Relaxed structures: Ti3Bi

One point defect at a time was put into Ti3Bi: Bi-on-Ti antisite (14-fold site); Ti interstitial. The perfect cell has 32 atoms. Its lattice was held, and the atoms relaxed.

Ti3Bi (C2), relaxed in r2SCAN+D3(BJ):
{"group": "C2", "cell": {"a": 11.866, "b": 10.48, "c": 5.566, "beta": 117.97}, "sites": [["Bi", "2b", 0, 0.2842, 0.5], ["Bi", "2b", 0, 0.7157, 0.5], ["Bi", "4c", 0.2157, 0.5, 0.2161], ["Ti", "2a", 0, 0.3397, 0], ["Ti", "2a", 0, 0.6603, 0], ["Ti", "4c", 0.0921, 0.0922, 0.2726], ["Ti", "4c", 0.0921, 0.9079, 0.9114], ["Ti", "4c", 0.1603, 0.4999, 0.6607], ["Ti", "4c", 0.2091, 0.7909, 0.4097], ["Ti", "4c", 0.2092, 0.2092, 0.0085]]}

A neutral Bi-on-Ti antisite (14-fold site) in Ti3Bi (C2), 32-atom cell, relaxed in r2SCAN:
32
Lattice="-5.2766 5.2765 2.8059 5.2766 5.2765 2.8059 0 0.0003 -11.2242" pbc="T T T"
Ti 1.618 5.017 -8.509
Bi -0.393 2.968 -8.402
Ti 4.203 6.171 -7.459
Ti -4.346 4.37 -7.36
Ti 0.02 3.499 -5.62
Bi 2.307 5.127 -5.643
Bi -2.184 5.168 -5.539
Ti 0.14 6.92 -5.545
Ti -0.935 0.96 -4.615
Ti 2.199 2.242 -4.525
Ti -2.09 8.236 -4.535
Ti 2.919 7.434 -3.861
Ti -4.293 6.255 -3.84
Ti 1.7 5.226 -2.858
Bi -0.026 3.003 -2.799
Bi 0.043 7.545 -2.779
Ti -1.676 5.288 -2.745
Ti -4.265 4.34 -1.786
Ti 0.841 0.969 -1.057
Ti 2.234 8.315 -1.077
Ti -0.922 9.582 -1.002
Bi 2.284 5.415 -0.082
Ti -0.141 3.731 0.012
Ti -0.011 6.979 0.022
Bi -2.341 5.441 0.054
Bi 2.113 2.309 1.023
Ti -2.047 8.448 1.15
Ti 3.105 7.416 1.702
Ti -3.115 3.319 1.754
Ti -1.614 5.416 2.825
Bi 0.285 7.512 2.778
Ti -0.887 9.509 4.546

A neutral Bi-on-Ti antisite (14-fold site) in Ti3Bi (C2), 32-atom cell, relaxed in PBEsol:
32
Lattice="-5.2274 5.2271 2.7818 5.2274 5.2271 2.7818 0 0.0011 -11.1294" pbc="T T T"
Ti -3.075 3.237 -9.377
Ti 1.61 5.004 -8.423
Bi -0.35 2.921 -8.327
Ti 4.18 6.116 -7.408
Ti -4.316 4.325 -7.311
Ti 0.032 3.468 -5.575
Bi 2.289 5.113 -5.597
Bi -2.172 5.104 -5.498
Ti 0.115 6.861 -5.509
Ti -0.911 0.954 -4.565
Ti 2.193 2.223 -4.48
Ti -2.096 8.169 -4.487
Ti -4.249 6.191 -3.807
Ti 2.898 7.381 -3.818
Bi -0.016 2.98 -2.772
Ti 1.687 5.187 -2.831
Bi 0.035 7.479 -2.757
Ti -1.666 5.236 -2.721
Ti -4.239 4.306 -1.77
Ti 0.827 0.942 -1.067
Ti 2.21 8.228 -1.062
Ti -0.913 9.506 -0.999
Bi 2.267 5.371 -0.073
Ti -0.121 3.701 0.014
Ti -0.026 6.913 0.02
Bi -2.326 5.357 0.052
Bi 2.116 2.275 1
Ti -2.044 8.371 1.125
Ti 3.07 7.375 1.698
Ti -1.594 5.335 2.798
Bi 0.256 7.454 2.755
Ti -0.9 9.428 4.502

A neutral Bi-on-Ti antisite (14-fold site) in Ti3Bi (C2), 32-atom cell, relaxed in r2SCAN+D3(BJ):
32
Lattice="-5.2399 5.2399 2.7829 5.2399 5.2399 2.7829 0 0.0001 -11.1318" pbc="T T T"
Ti -3.083 3.265 -9.389
Ti 1.601 5 -8.43
Bi -0.374 2.945 -8.328
Ti 4.186 6.136 -7.393
Ti -4.315 4.341 -7.297
Ti 0.028 3.487 -5.571
Bi 2.297 5.109 -5.598
Bi -2.174 5.122 -5.493
Ti 0.125 6.861 -5.507
Ti -0.922 0.954 -4.571
Ti 2.196 2.228 -4.484
Ti -2.09 8.18 -4.497
Ti -4.265 6.21 -3.819
Ti 2.899 7.391 -3.828
Bi -0.016 2.977 -2.774
Ti 1.675 5.196 -2.831
Bi 0.036 7.498 -2.759
Ti -1.652 5.246 -2.721
Ti -4.243 4.311 -1.771
Ti 0.84 0.957 -1.055
Ti 2.215 8.25 -1.068
Ti -0.918 9.52 -1
Bi 2.277 5.382 -0.075
Ti -0.121 3.718 0.007
Bi -2.331 5.381 0.05
Ti -0.02 6.915 0.019
Bi 2.103 2.284 1.022
Ti -2.052 8.382 1.141
Ti 3.078 7.387 1.694
Ti -1.596 5.371 2.798
Bi 0.268 7.469 2.754
Ti -0.891 9.449 4.502

A neutral Ti interstitial in Ti3Bi (C2), 32-atom cell, relaxed in r2SCAN:
33
Lattice="-5.2766 5.2765 2.8059 5.2766 5.2765 2.8059 0 0.0003 -11.2242" pbc="T T T"
Ti -0.99 1.053 -10.461
Bi 0.062 2.957 -8.424
Ti -1.64 5.239 -8.431
Ti -4.177 4.232 -7.676
Ti -2.084 2.149 -6.727
Ti 0 3.667 -5.608
Bi -2.338 5.303 -5.626
Bi 2.312 5.304 -5.627
Ti 5.193 5.301 -5.625
Ti 0 6.939 -5.645
Ti -0.947 1.033 -4.491
Ti -2.084 8.457 -4.525
Ti 2.235 2.275 -4.37
Ti -3.096 3.183 -3.888
Ti -4.176 6.375 -3.577
Bi 0.007 3.095 -2.808
Ti 1.698 5.347 -2.795
Ti -1.64 5.366 -2.822
Bi 0.061 7.647 -2.829
Ti -4.271 4.345 -1.666
Ti 3.056 3.077 -1.605
Ti -2.22 2.252 -1.228
Ti -0.991 9.553 -0.792
Ti 0.039 3.599 -0.014
Bi -2.185 5.301 -0.014
Bi 2.267 5.303 -0.014
Ti 0.037 7.006 -0.014
Ti -3.043 3.053 1.537
Ti -4.27 6.259 1.636
Ti 1.697 5.259 2.767
Bi 0.006 7.511 2.78
Ti -3.096 7.421 3.858
Ti -0.947 9.574 4.463

A neutral Ti interstitial in Ti3Bi (C2), 32-atom cell, relaxed in PBEsol:
33
Lattice="-5.2274 5.2271 2.7818 5.2274 5.2271 2.7818 0 0.0011 -11.1294" pbc="T T T"
Ti -1.01 1.05 -10.376
Ti -0.017 0.026 -8.361
Bi 0.043 2.934 -8.362
Ti -4.135 4.177 -7.597
Ti -2.063 2.135 -6.656
Ti 1.092 1.103 -6.343
Ti 0.014 3.635 -5.565
Bi -2.296 5.254 -5.579
Bi 2.317 5.254 -5.579
Ti 0.013 6.873 -5.594
Ti -0.936 1.014 -4.46
Ti -2.063 8.372 -4.502
Ti 2.23 2.258 -4.344
Ti -3.073 3.153 -3.86
Ti 4.218 4.23 -3.564
Bi 0.013 3.056 -2.789
Ti -1.628 5.305 -2.791
Ti 1.681 5.298 -2.775
Bi 0.043 7.572 -2.796
Ti -4.244 4.312 -1.665
Ti 3.012 3.03 -1.588
Ti -2.216 2.249 -1.223
Ti 0.032 3.566 -0.021
Bi -2.179 5.254 -0.014
Bi 2.248 5.252 -0.014
Ti 0.033 6.94 -0.008
Ti -2.998 3.022 1.534
Ti -4.245 6.194 1.637
Ti 1.68 5.208 2.747
Ti -1.628 5.201 2.763
Bi 0.013 7.451 2.76
Ti -3.073 7.354 3.831
Ti -0.935 9.492 4.431

A neutral Ti interstitial in Ti3Bi (C2), 32-atom cell, relaxed in r2SCAN+D3(BJ):
33
Lattice="-5.2399 5.2399 2.7829 5.2399 5.2399 2.7829 0 0.0001 -11.1318" pbc="T T T"
Ti -0.987 1.047 -10.375
Bi 0.059 2.932 -8.355
Ti -1.615 5.203 -8.359
Ti -4.143 4.197 -7.612
Ti -2.076 2.142 -6.668
Ti 1.096 1.097 -6.33
Ti 0.001 3.657 -5.565
Bi -2.326 5.266 -5.58
Bi 2.303 5.267 -5.58
Ti 5.164 5.263 -5.58
Ti 0 6.875 -5.597
Ti -2.077 8.39 -4.491
Ti -0.939 1.022 -4.449
Ti 2.228 2.267 -4.338
Ti -3.068 3.154 -3.856
Bi 0.008 3.068 -2.786
Ti -1.616 5.328 -2.8
Ti 1.672 5.311 -2.774
Bi 0.059 7.598 -2.805
Ti 3.027 3.047 -1.592
Ti -4.245 4.32 -1.648
Ti -2.212 2.244 -1.218
Ti -0.988 9.486 -0.785
Ti 0.037 3.586 -0.012
Bi -2.176 5.266 -0.014
Bi 2.256 5.266 -0.013
Ti 0.037 6.946 -0.017
Ti -3.013 3.026 1.527
Ti -4.246 6.212 1.619
Ti 1.672 5.221 2.748
Bi 0.008 7.464 2.757
Ti -3.068 7.377 3.827
Ti -0.939 9.509 4.422
